Relaxed structures from a DFT study of these cases:
- a regular Si-Si bond with added F near the interface of nitrided SiO2 on Si(001)
- a regular Si-Si bond near the interface of nitrided SiO2 on Si(001)

They can include metastable forms and reference structures, such as a clean host or a free molecule. Learned potentials proposed many of the starting structures, and made any amorphous part.

A periodic cell (FH5N9O79Si169, net moment 1 μB), relaxed in r2SCAN:
263
Lattice="12.1738 0 0 0 12.1738 0 0.1774 0.0424 29.7856" pbc="T T T"
O 0.743 5.77 0.125
O 4.86 9.856 0.164
O 7.214 2.597 0.298
Si 10.696 11.73 0.328
Si 1.613 0.294 0.364
Si 8.762 3.055 0.545
Si 4.03 5.394 0.54
O 1.293 3.41 0.628
Si 10.77 7.887 0.589
Si 6.358 10.375 0.601
Si 5.778 1.923 0.656
Si 8.488 7.008 0.72
Si 3.413 9.288 0.716
Si 0.074 6.343 1.552
Si 9.791 1.269 1.73
Si 1.411 2.219 1.746
Si 10.947 9.883 1.803
Si 4.851 3.679 1.894
Si 8.608 4.973 1.878
Si 3.753 7.299 1.872
Si 7.347 8.656 1.898
Si 6.099 0.047 1.998
Si 2.418 10.945 1.967
Si 11.641 1.851 3.095
Si 10.556 5.443 3.08
Si 1.834 6.766 3.118
Si 8.023 0.628 3.208
Si 3.081 2.985 3.246
Si 6.734 4.338 3.186
Si 5.555 7.935 3.234
Si 9.168 9.293 3.235
Si 0.593 10.314 3.244
Si 4.239 11.653 3.298
Si 9.854 7.329 4.438
Si 0.031 0.04 4.532
Si 7.37 2.493 4.524
Si 11.054 3.659 4.522
Si 2.426 4.899 4.489
Si 6.146 6.124 4.594
Si 1.248 8.515 4.588
Si 4.896 9.771 4.573
Si 8.578 11.037 4.649
Si 3.697 1.264 4.688
Si 5.577 1.871 5.944
Si 9.198 3.092 5.879
Si 0.66 4.284 5.915
Si 4.27 5.515 5.875
Si 8.024 6.731 5.866
Si 11.593 7.92 5.911
Si 3.079 9.153 5.929
Si 6.731 10.387 5.931
Si 1.835 0.631 5.95
Si 10.423 11.618 5.955
Si 6.149 0.032 7.297
Si 9.794 1.284 7.274
Si 1.263 2.479 7.303
Si 4.922 3.717 7.262
Si 8.6 4.918 7.264
Si 0.042 6.111 7.282
Si 3.683 7.321 7.289
Si 7.367 8.54 7.258
Si 11.005 9.752 7.279
Si 2.465 10.976 7.292
Si 7.986 0.633 8.632
Si 11.592 1.902 8.645
Si 3.105 3.119 8.632
Si 6.755 4.318 8.622
Si 5.537 7.921 8.627
Si 9.173 9.156 8.635
Si 4.318 11.611 8.641
Si 10.403 5.53 8.653
Si 1.857 6.722 8.661
Si 0.631 10.355 8.656
Si 12.142 0.053 9.97
Si 3.738 1.323 9.974
Si 7.389 2.478 9.964
Si 11.035 3.729 10.014
Si 2.501 4.921 10.034
Si 6.146 6.123 10.025
Si 9.776 7.346 10.027
Si 1.243 8.525 10.048
Si 4.894 9.736 9.999
Si 8.556 10.97 10.003
F 2.44 11.163 10.187
Si 1.929 0.432 11.242
Si 5.562 1.875 11.305
Si 9.207 3.097 11.326
Si 6.721 10.335 11.335
Si 10.384 11.57 11.347
Si 0.7 4.255 11.397
Si 4.332 5.529 11.412
Si 7.967 6.718 11.403
Si 11.594 7.919 11.413
Si 3.079 9.11 11.434
Si 9.827 1.262 12.639
Si 1.335 2.352 12.649
Si 6.068 12.179 12.635
Si 4.991 3.672 12.693
Si 8.585 4.87 12.748
Si 12.219 6.077 12.756
Si 3.713 7.333 12.838
Si 7.337 8.55 12.753
Si 10.998 9.777 12.766
Si 2.412 10.911 12.851
Si 7.944 0.658 13.862
Si 11.671 1.8 14.024
Si 3.174 3.026 13.996
Si 6.773 4.25 14.124
Si 10.42 5.402 14.128
Si 9.158 9.177 14.104
Si 4.277 11.55 14.075
Si 1.83 6.708 14.155
Si 5.566 7.966 14.208
Si 0.594 10.332 14.243
Si 8.521 11.128 15.313
Si 3.758 1.232 15.395
Si 7.402 2.356 15.372
Si 2.524 4.811 15.361
Si 9.79 7.277 15.375
Si 12.178 0.047 15.543
Si 11.048 3.546 15.483
Si 6.169 6.043 15.507
Si 1.172 8.492 15.614
Si 4.97 9.873 15.572
Si 5.752 1.285 16.647
Si 1.864 0.909 16.746
Si 9.364 2.406 16.676
Si 0.881 3.853 16.714
Si 4.168 5.802 16.728
Si 7.936 6.966 16.732
Si 6.614 11.223 16.716
Si 10.107 12.173 16.702
Si 3.185 8.875 16.811
Si 11.373 8.05 16.898
O 3.704 7.34 17.034
O 7.269 8.487 17.023
H 10.793 9.421 16.954
O 1.384 2.393 17.299
H 5.586 1.845 18.014
O 0.721 4.88 17.97
O 2.337 12.14 18.009
O 9.022 3.209 18.113
O 4.226 5.149 18.228
N 9.959 11.335 18.252
O 0.416 10.471 18.384
N 7.184 10.796 18.376
Si 7.045 9.091 18.529
N 3.007 9.473 18.454
Si 1.957 10.785 18.821
Si 8.41 6.677 19.027
O 5.569 8.71 19.028
Si 8.476 11.656 19.113
Si 11.191 7.455 19.247
Si 11.201 10.573 19.212
O 8.198 1.085 19.304
O 8.135 8.27 19.429
Si 8.383 2.688 19.513
Si 0.84 5.213 19.547
O 7.14 5.831 19.546
Si 4.074 8.726 19.615
Si 3.807 5.579 19.742
N 9.948 6.195 19.682
O 0.428 6.782 19.737
O 6.907 3.277 19.892
O 3.711 7.182 19.957
O 2.34 4.967 20.089
N 10.973 9.011 20.056
O 11.882 4.333 20.303
O 1.966 11.024 20.419
O 11.342 11.697 20.396
Si 6.544 4.721 20.547
O 8.765 11.141 20.629
Si 10.363 4.789 20.705
O 4.946 4.911 20.687
N 9.395 3.289 20.802
O 4.054 9.617 20.976
Si 10.095 11.666 21.434
Si 2.924 10.575 21.64
Si 10.748 9.007 21.792
O 7.338 4.986 21.94
O 9.831 0.888 22.108
O 10.478 5.338 22.249
Si 9.312 2.393 22.315
O 9.441 8.178 22.252
O 3.481 11.945 22.289
O 10.498 10.488 22.438
O 12.054 8.463 22.588
O 2.177 9.714 22.772
O 7.846 2.238 23.033
O 5.846 0.508 23.08
O 10.38 3.006 23.349
Si 7.046 5.646 23.385
Si 4.306 0.324 23.549
Si 10.986 4.487 23.536
O 5.449 5.535 23.471
O 7.434 7.212 23.538
O 0.421 4.442 23.602
Si 0.957 9.105 23.616
Si 8.746 8.158 23.724
Si 6.987 1.228 23.984
O 2.895 5.245 23.999
O 3.853 1.779 24.141
O 8.394 9.644 24.302
O 7.789 4.779 24.536
O 7.92 0.072 24.57
Si 4.368 5.435 24.636
O 1.442 7.911 24.592
O 0.372 10.268 24.564
Si 1.571 4.644 24.708
H 9.655 7.52 24.67
O 4.148 11.406 24.737
O 10.374 5.038 24.923
Si 8.736 10.991 25.149
O 10.291 11.448 25.083
O 6.183 1.957 25.233
Si 4.625 2.461 25.426
O 1.876 3.295 25.538
O 4.658 4.083 25.485
O 4.507 6.791 25.507
Si 8.972 4.639 25.64
Si 11.665 10.917 25.736
O 1.095 5.652 25.856
O 5.353 9.394 25.883
Si 0.899 7.226 25.953
Si 4.35 10.656 26.136
O 9.047 3.138 26.244
O 11.501 7.447 26.213
Si 5.257 7.868 26.459
O 0.357 12.056 26.483
O 2.969 10.006 26.706
O 8.365 10.759 26.705
O 6.736 7.364 26.789
N 3.767 2.045 26.887
O 8.706 5.647 26.855
O 11.26 9.885 26.907
Si 2.286 2.936 27.065
O 1.694 7.776 27.235
O 9.214 8.196 27.244
O 4.848 11.747 27.247
Si 10.812 8.404 27.312
O 10.794 1.489 27.471
Si 8.143 7.012 27.479
Si 9.391 2.266 27.574
O 1.149 2.028 27.729
Si 2.861 8.744 27.728
Si 12.242 0.848 27.753
N 8.228 1.05 27.841
H 7.262 1.344 27.755
O 4.293 7.968 27.763
Si 4.204 0.85 28.038
O 2.338 4.25 28.039
Si 8.439 11.552 28.114
O 9.534 3.316 28.822
O 11.345 8.085 28.791
O 9.858 11.336 28.894
O 2.943 0.418 28.965
O 5.34 1.488 29
O 7.289 10.861 29.018
O 7.928 6.804 29.054
H 5.117 5.636 29.166
O 2.553 9.199 29.235
N 0.21 0.114 29.34
Si 2.09 4.705 29.594

A periodic cell (FH5N9O79Si169, charge -1), relaxed in r2SCAN:
263
Lattice="12.1738 0 0 0 12.1738 0 0.1774 0.0424 29.7856" pbc="T T T"
O 0.741 5.759 0.12
O 4.861 9.846 0.159
O 7.212 2.593 0.287
Si 10.694 11.719 0.333
Si 1.612 0.287 0.371
Si 4.032 5.385 0.544
Si 8.761 3.047 0.551
O 1.295 3.398 0.623
Si 10.77 7.876 0.594
Si 6.358 10.364 0.607
Si 5.78 1.916 0.662
Si 8.489 6.996 0.726
Si 3.416 9.279 0.722
Si 0.073 6.329 1.554
Si 9.786 1.258 1.727
Si 1.41 2.209 1.747
Si 10.946 9.872 1.803
Si 4.853 3.667 1.895
Si 8.609 4.963 1.878
Si 3.755 7.29 1.871
Si 7.35 8.645 1.898
Si 6.101 0.038 1.995
Si 2.42 10.935 1.967
Si 11.638 1.841 3.093
Si 10.557 5.435 3.084
Si 1.834 6.75 3.117
Si 8.023 0.617 3.213
Si 3.08 2.974 3.246
Si 6.735 4.327 3.192
Si 5.559 7.921 3.236
Si 9.168 9.284 3.241
Si 0.594 10.302 3.245
Si 4.241 11.644 3.299
Si 9.858 7.323 4.438
Si 0.029 0.029 4.526
Si 7.373 2.479 4.526
Si 11.052 3.646 4.519
Si 2.428 4.883 4.486
Si 6.146 6.11 4.596
Si 1.247 8.499 4.581
Si 4.902 9.759 4.565
Si 3.702 1.253 4.685
Si 8.577 11.028 4.653
Si 1.835 0.622 5.94
Si 5.578 1.859 5.949
Si 9.201 3.08 5.885
Si 0.659 4.271 5.912
Si 4.269 5.498 5.881
Si 8.028 6.723 5.863
Si 11.593 7.92 5.917
Si 3.084 9.135 5.913
Si 6.725 10.386 5.938
Si 10.424 11.609 5.958
Si 7.375 8.532 7.249
Si 6.129 0.021 7.311
Si 9.801 1.271 7.281
Si 1.264 2.465 7.298
Si 4.918 3.697 7.268
Si 8.599 4.909 7.261
Si 12.215 6.098 7.271
Si 3.685 7.309 7.282
Si 11.024 9.755 7.288
Si 2.469 10.958 7.258
Si 7.981 0.626 8.629
Si 3.103 3.086 8.645
Si 6.753 4.308 8.623
Si 10.403 5.522 8.649
Si 5.549 7.902 8.615
Si 9.18 9.154 8.629
Si 11.604 1.883 8.655
Si 1.857 6.699 8.65
Si 0.674 10.346 8.666
Si 4.287 11.573 8.656
Si 12.204 0.034 9.977
Si 3.703 1.265 9.987
Si 7.377 2.465 9.962
Si 11.031 3.717 10.008
Si 2.504 4.904 10.027
Si 6.145 6.112 10.023
Si 9.774 7.34 10.02
Si 1.236 8.49 10.035
Si 4.93 9.713 9.986
Si 8.576 10.971 9.998
F 2.499 10.959 10.054
Si 1.88 0.58 11.345
Si 5.538 1.867 11.3
Si 9.196 3.097 11.323
Si 6.74 10.337 11.331
Si 10.411 11.581 11.336
Si 0.683 4.287 11.391
Si 4.321 5.544 11.414
Si 7.964 6.72 11.399
Si 11.587 7.922 11.409
Si 3.073 9.148 11.38
Si 9.831 1.265 12.632
Si 6.072 12.18 12.629
Si 1.312 2.43 12.703
Si 4.984 3.678 12.686
Si 8.584 4.873 12.746
Si 12.214 6.094 12.761
Si 3.702 7.37 12.82
Si 7.341 8.552 12.754
Si 11.001 9.785 12.76
Si 2.414 10.939 12.792
Si 7.947 0.663 13.855
Si 11.649 1.823 14.043
Si 3.177 3.059 14.018
Si 6.767 4.256 14.117
Si 10.415 5.415 14.129
Si 1.831 6.731 14.149
Si 9.164 9.187 14.1
Si 4.266 11.562 14.057
Si 5.559 7.974 14.197
Si 0.606 10.357 14.219
Si 8.522 11.136 15.31
Si 3.755 1.239 15.39
Si 7.401 2.363 15.364
Si 2.52 4.842 15.376
Si 9.79 7.29 15.377
Si 12.179 0.058 15.539
Si 11.037 3.568 15.5
Si 6.162 6.05 15.503
Si 1.179 8.517 15.605
Si 4.963 9.883 15.559
Si 5.751 1.288 16.637
Si 1.862 0.923 16.743
Si 9.357 2.417 16.676
Si 0.877 3.869 16.715
Si 4.167 5.821 16.732
Si 7.933 6.973 16.723
Si 6.614 11.228 16.705
Si 10.107 12.185 16.698
Si 3.187 8.891 16.807
Si 11.379 8.063 16.891
O 7.259 8.491 17.024
H 10.79 9.43 16.969
O 3.711 7.36 17.052
O 1.385 2.407 17.299
H 5.59 1.845 18.008
O 0.718 4.888 17.982
O 2.33 12.158 18.015
O 9.008 3.217 18.118
O 4.231 5.166 18.235
N 9.958 11.346 18.253
O 0.416 10.48 18.387
N 7.181 10.802 18.373
Si 7.044 9.097 18.526
N 3.01 9.491 18.454
Si 1.957 10.8 18.819
Si 8.412 6.682 19.017
O 5.572 8.716 19.041
Si 8.472 11.661 19.108
Si 11.194 7.462 19.239
Si 11.198 10.58 19.208
O 8.193 1.089 19.314
O 8.136 8.274 19.424
Si 8.375 2.693 19.516
O 7.145 5.836 19.548
Si 0.84 5.222 19.555
Si 4.072 8.738 19.613
Si 3.807 5.594 19.744
N 9.949 6.2 19.68
O 0.427 6.79 19.746
O 6.9 3.282 19.902
O 3.705 7.196 19.965
O 2.341 4.979 20.098
N 10.971 9.017 20.053
O 11.884 4.342 20.316
O 1.963 11.036 20.42
O 11.34 11.7 20.398
Si 6.543 4.731 20.548
O 8.761 11.143 20.626
Si 10.361 4.797 20.707
O 4.947 4.928 20.693
N 9.392 3.295 20.803
O 4.052 9.627 20.978
Si 10.089 11.668 21.431
Si 2.919 10.581 21.639
Si 10.744 9.01 21.786
O 7.34 4.99 21.942
O 9.827 0.889 22.107
O 9.437 8.18 22.248
Si 9.311 2.395 22.313
O 10.473 5.34 22.255
O 3.476 11.949 22.295
O 10.491 10.489 22.436
O 12.047 8.466 22.586
O 2.171 9.715 22.769
O 7.845 2.238 23.035
O 5.846 0.507 23.081
O 10.381 3.004 23.346
Si 7.05 5.644 23.389
Si 10.985 4.486 23.537
O 5.452 5.532 23.476
O 7.438 7.209 23.545
Si 4.306 0.322 23.553
O 0.421 4.441 23.603
Si 0.952 9.105 23.614
Si 8.749 8.158 23.724
Si 6.987 1.227 23.986
O 2.898 5.239 23.997
O 3.853 1.776 24.146
O 8.394 9.643 24.302
O 7.793 4.773 24.537
O 7.92 0.069 24.568
Si 4.369 5.431 24.638
O 1.437 7.91 24.588
O 0.369 10.269 24.561
Si 1.572 4.64 24.708
H 9.665 7.522 24.664
O 4.151 11.4 24.737
O 10.376 5.03 24.928
O 10.29 11.446 25.084
O 6.182 1.956 25.233
Si 8.735 10.99 25.152
Si 4.624 2.458 25.433
O 1.878 3.292 25.537
O 4.659 4.081 25.488
O 4.505 6.79 25.505
Si 8.973 4.63 25.645
Si 11.664 10.913 25.738
O 1.099 5.651 25.854
O 5.355 9.39 25.884
Si 0.898 7.225 25.953
Si 4.352 10.653 26.14
O 9.046 3.129 26.246
O 11.5 7.439 26.213
Si 5.258 7.864 26.46
O 0.356 12.049 26.486
O 2.971 10.001 26.706
O 8.364 10.755 26.705
O 6.736 7.355 26.785
N 3.766 2.04 26.889
O 8.706 5.641 26.856
O 11.259 9.874 26.901
Si 2.284 2.931 27.068
O 1.695 7.777 27.23
O 9.212 8.188 27.237
O 4.847 11.745 27.246
Si 10.81 8.395 27.314
O 10.791 1.478 27.464
Si 8.142 7.005 27.482
Si 9.389 2.257 27.58
O 1.143 2.023 27.721
Si 2.862 8.741 27.733
Si 12.239 0.84 27.76
N 8.227 1.04 27.845
H 7.261 1.341 27.805
O 4.293 7.962 27.761
Si 4.204 0.845 28.044
O 2.338 4.245 28.038
Si 8.439 11.542 28.12
O 9.535 3.307 28.823
O 11.342 8.076 28.79
O 9.862 11.321 28.889
O 2.938 0.415 28.962
O 5.343 1.482 28.999
O 7.289 10.847 29.018
O 7.927 6.8 29.054
H 5.111 5.626 29.164
O 2.555 9.193 29.237
N 0.209 0.106 29.34
Si 2.092 4.697 29.598

A periodic cell (FH5N9O79Si169, charge -1), relaxed in r2SCAN:
263
Lattice="12.1738 0 0 0 12.1738 0 0.1774 0.0424 29.7856" pbc="T T T"
O 0.715 5.767 0.111
O 4.861 9.883 0.136
O 7.215 2.599 0.279
Si 10.696 11.727 0.338
Si 1.613 0.3 0.372
Si 4.011 5.4 0.527
Si 8.762 3.054 0.554
O 1.284 3.41 0.623
Si 10.755 7.894 0.595
Si 6.36 10.377 0.605
Si 5.783 1.923 0.656
Si 8.478 7.009 0.724
Si 3.422 9.309 0.705
Si 0.061 6.353 1.546
Si 9.785 1.264 1.733
Si 1.406 2.22 1.745
Si 3.762 7.321 1.84
Si 10.938 9.884 1.815
Si 4.833 3.677 1.868
Si 8.603 4.977 1.873
Si 7.343 8.655 1.905
Si 6.107 0.045 1.997
Si 2.418 10.948 1.967
Si 11.636 1.861 3.092
Si 10.555 5.448 3.079
Si 1.846 6.799 3.076
Si 8.021 0.628 3.219
Si 3.077 2.983 3.24
Si 6.705 4.346 3.154
Si 5.548 7.93 3.238
Si 0.592 10.32 3.248
Si 9.159 9.293 3.25
Si 4.24 11.657 3.296
Si 2.443 4.938 4.419
Si 9.856 7.334 4.45
Si 12.198 0.044 4.529
Si 7.334 2.509 4.482
Si 11.047 3.663 4.519
Si 6.144 6.114 4.591
Si 1.25 8.518 4.578
Si 4.893 9.774 4.569
Si 3.682 1.252 4.692
Si 8.584 11.038 4.669
Si 9.157 3.11 5.841
Si 0.689 4.328 5.848
Si 5.563 1.87 5.937
Si 4.266 5.489 5.863
Si 8.018 6.729 5.87
Si 11.607 7.926 5.926
Si 3.083 9.138 5.929
Si 6.721 10.392 5.943
Si 1.82 0.626 5.965
Si 10.431 11.63 5.978
Si 9.724 1.304 7.212
Si 1.296 2.54 7.211
Si 6.137 0.035 7.31
Si 4.905 3.69 7.276
Si 8.602 4.916 7.258
Si 12.213 6.091 7.27
Si 3.694 7.295 7.273
Si 7.371 8.542 7.253
Si 11.018 9.756 7.299
Si 2.463 10.952 7.301
Si 11.287 2.858 7.929
Si 7.983 0.648 8.637
Si 3.088 3.037 8.641
Si 6.745 4.329 8.608
Si 10.388 5.572 8.649
Si 1.882 6.648 8.638
Si 5.539 7.905 8.617
Si 9.167 9.184 8.639
Si 4.302 11.562 8.643
Si 0.711 10.191 8.678
F 11.942 0.903 9.222
Si 3.68 1.202 9.993
Si 7.36 2.483 9.955
Si 10.998 3.799 10.022
Si 2.515 4.859 10.025
Si 6.151 6.117 10.024
Si 9.764 7.39 10.023
Si 4.906 9.719 9.991
Si 8.577 10.987 9.998
Si 1.289 8.405 10.066
Si 0.168 11.853 10.203
Si 5.53 1.84 11.293
Si 9.201 3.077 11.312
Si 6.739 10.33 11.335
Si 1.94 0.536 11.45
Si 0.683 4.254 11.378
Si 4.33 5.519 11.405
Si 7.975 6.713 11.402
Si 11.593 7.895 11.421
Si 3.103 9.088 11.408
Si 10.399 11.476 11.419
Si 9.857 1.24 12.617
Si 6.091 12.168 12.635
Si 1.312 2.411 12.72
Si 4.988 3.656 12.682
Si 8.59 4.848 12.74
Si 12.223 6.054 12.761
Si 3.721 7.325 12.844
Si 7.341 8.53 12.758
Si 10.997 9.702 12.827
Si 2.467 10.874 12.812
Si 7.974 0.641 13.85
Si 3.19 3.037 14.021
Si 11.654 1.79 14.052
Si 6.774 4.234 14.113
Si 10.418 5.386 14.126
Si 9.148 9.135 14.141
Si 4.305 11.529 14.074
Si 1.826 6.714 14.154
Si 5.573 7.956 14.215
Si 0.622 10.327 14.229
Si 8.532 11.113 15.315
Si 3.763 1.212 15.391
Si 7.417 2.341 15.359
Si 2.526 4.823 15.377
Si 9.788 7.241 15.401
Si 12.196 0.032 15.548
Si 11.049 3.545 15.499
Si 6.165 6.02 15.511
Si 1.191 8.494 15.621
Si 4.979 9.857 15.583
Si 5.765 1.269 16.632
Si 9.369 2.393 16.678
Si 0.885 3.849 16.72
Si 4.173 5.799 16.74
Si 7.93 6.939 16.744
Si 6.627 11.21 16.713
Si 10.118 12.161 16.702
Si 1.875 0.903 16.752
Si 3.196 8.869 16.822
Si 11.381 8.043 16.897
O 7.265 8.464 17.032
H 10.794 9.412 16.959
O 3.717 7.336 17.062
O 1.401 2.39 17.301
H 5.598 1.833 17.999
O 0.726 4.869 17.985
O 2.343 12.138 18.023
O 9.021 3.197 18.117
O 4.235 5.144 18.242
N 9.967 11.328 18.256
O 0.424 10.465 18.389
N 7.193 10.784 18.378
Si 7.052 9.08 18.533
N 3.016 9.469 18.466
Si 1.964 10.78 18.828
Si 8.413 6.666 19.035
O 5.579 8.703 19.047
Si 8.482 11.646 19.113
Si 11.199 7.45 19.247
Si 11.207 10.566 19.214
O 8.201 1.074 19.312
O 8.145 8.262 19.433
Si 8.386 2.679 19.517
Si 0.845 5.207 19.558
O 7.146 5.828 19.575
Si 4.082 8.721 19.626
N 9.955 6.187 19.685
O 0.434 6.775 19.745
Si 3.815 5.574 19.754
O 6.91 3.268 19.9
O 3.72 7.177 19.976
O 2.345 4.964 20.103
N 10.98 9.005 20.058
O 11.889 4.328 20.319
O 1.966 11.014 20.427
O 11.348 11.691 20.4
Si 6.548 4.71 20.563
O 8.771 11.131 20.631
Si 10.367 4.784 20.712
O 4.95 4.9 20.7
N 9.399 3.282 20.805
O 4.062 9.615 20.986
Si 10.099 11.659 21.436
Si 2.928 10.571 21.648
Si 10.756 9.001 21.793
O 7.339 4.963 21.959
O 9.834 0.882 22.107
Si 9.317 2.387 22.318
O 10.474 5.331 22.257
O 9.451 8.17 22.255
O 3.479 11.948 22.288
O 10.503 10.48 22.438
O 12.065 8.461 22.586
O 2.188 9.706 22.781
O 7.852 2.232 23.037
O 5.845 0.515 23.072
O 10.387 2.997 23.35
Si 7.049 5.639 23.397
Si 4.307 0.325 23.549
Si 10.985 4.481 23.544
O 5.45 5.544 23.475
O 7.447 7.204 23.537
O 0.419 4.442 23.607
Si 0.96 9.106 23.622
Si 8.756 8.152 23.729
Si 6.986 1.225 23.986
O 2.895 5.242 23.994
O 3.851 1.777 24.144
O 8.404 9.638 24.302
O 0.371 10.281 24.549
O 7.911 0.059 24.564
O 7.784 4.774 24.552
Si 4.366 5.435 24.637
O 1.433 7.915 24.604
Si 1.573 4.641 24.711
H 9.667 7.514 24.672
O 4.157 11.399 24.726
O 10.368 5.028 24.929
O 10.291 11.458 25.07
O 6.181 1.955 25.23
Si 8.739 10.989 25.151
Si 4.623 2.459 25.432
O 1.881 3.292 25.536
O 4.661 4.082 25.48
O 4.495 6.792 25.506
Si 8.969 4.631 25.656
Si 11.663 10.921 25.727
O 1.1 5.651 25.856
O 5.356 9.391 25.876
Si 0.895 7.223 25.966
Si 4.351 10.652 26.131
O 11.497 7.43 26.228
O 9.044 3.13 26.252
Si 5.255 7.867 26.458
O 0.356 12.049 26.484
O 2.967 9.997 26.683
O 8.375 10.758 26.704
O 6.734 7.351 26.771
N 3.769 2.046 26.89
O 8.705 5.642 26.866
O 11.25 9.874 26.877
Si 2.283 2.933 27.069
O 1.695 7.775 27.241
O 9.206 8.19 27.232
O 4.84 11.745 27.237
Si 10.803 8.402 27.314
O 10.793 1.48 27.457
Si 8.135 7.01 27.482
Si 9.392 2.257 27.585
O 1.144 2.021 27.718
Si 2.861 8.749 27.727
Si 12.239 0.839 27.76
N 8.231 1.04 27.848
H 7.264 1.341 27.826
O 4.294 7.973 27.76
Si 4.206 0.846 28.043
O 2.325 4.249 28.035
Si 8.45 11.543 28.122
O 9.543 3.307 28.827
O 11.333 8.111 28.794
O 9.874 11.323 28.886
O 2.94 0.421 28.961
O 5.354 1.472 28.993
O 7.303 10.846 29.018
H 5.085 5.622 29.139
O 7.908 6.819 29.053
O 2.556 9.226 29.223
N 0.21 0.111 29.341
Si 2.072 4.71 29.593
